Relaxed crystal structures

Al2SnO5 (C2/c), relaxed in r2SCAN:
{"group": "C2/c", "cell": {"a": 12.467, "b": 4.813, "c": 5.305, "beta": 102}, "sites": [["Sn", "4c", 0.25, 0.25, 0], ["Al", "8f", 0.4451, 0.248, 0.4431], ["O", "8f", 0.1927, 0.6009, 0.1437], ["O", "8f", 0.4128, 0.5869, 0.5794], ["O", "4e", 0, 0.4466, 0.25]]}

Ti2SnO6 (P21/c), relaxed in r2SCAN:
{"group": "P2_1/c", "cell": {"a": 7.674, "b": 4.67, "c": 5.578, "beta": 94.18}, "sites": [["Sn", "2a", 0, 0, 0], ["Ti", "4e", 0.3367, 0.0097, 0.3623], ["O", "4e", 0.8905, 0.314, 0.1923], ["O", "4e", 0.2406, 0.2982, 0.5481], ["O", "4e", 0.5631, 0.3077, 0.8711]]}
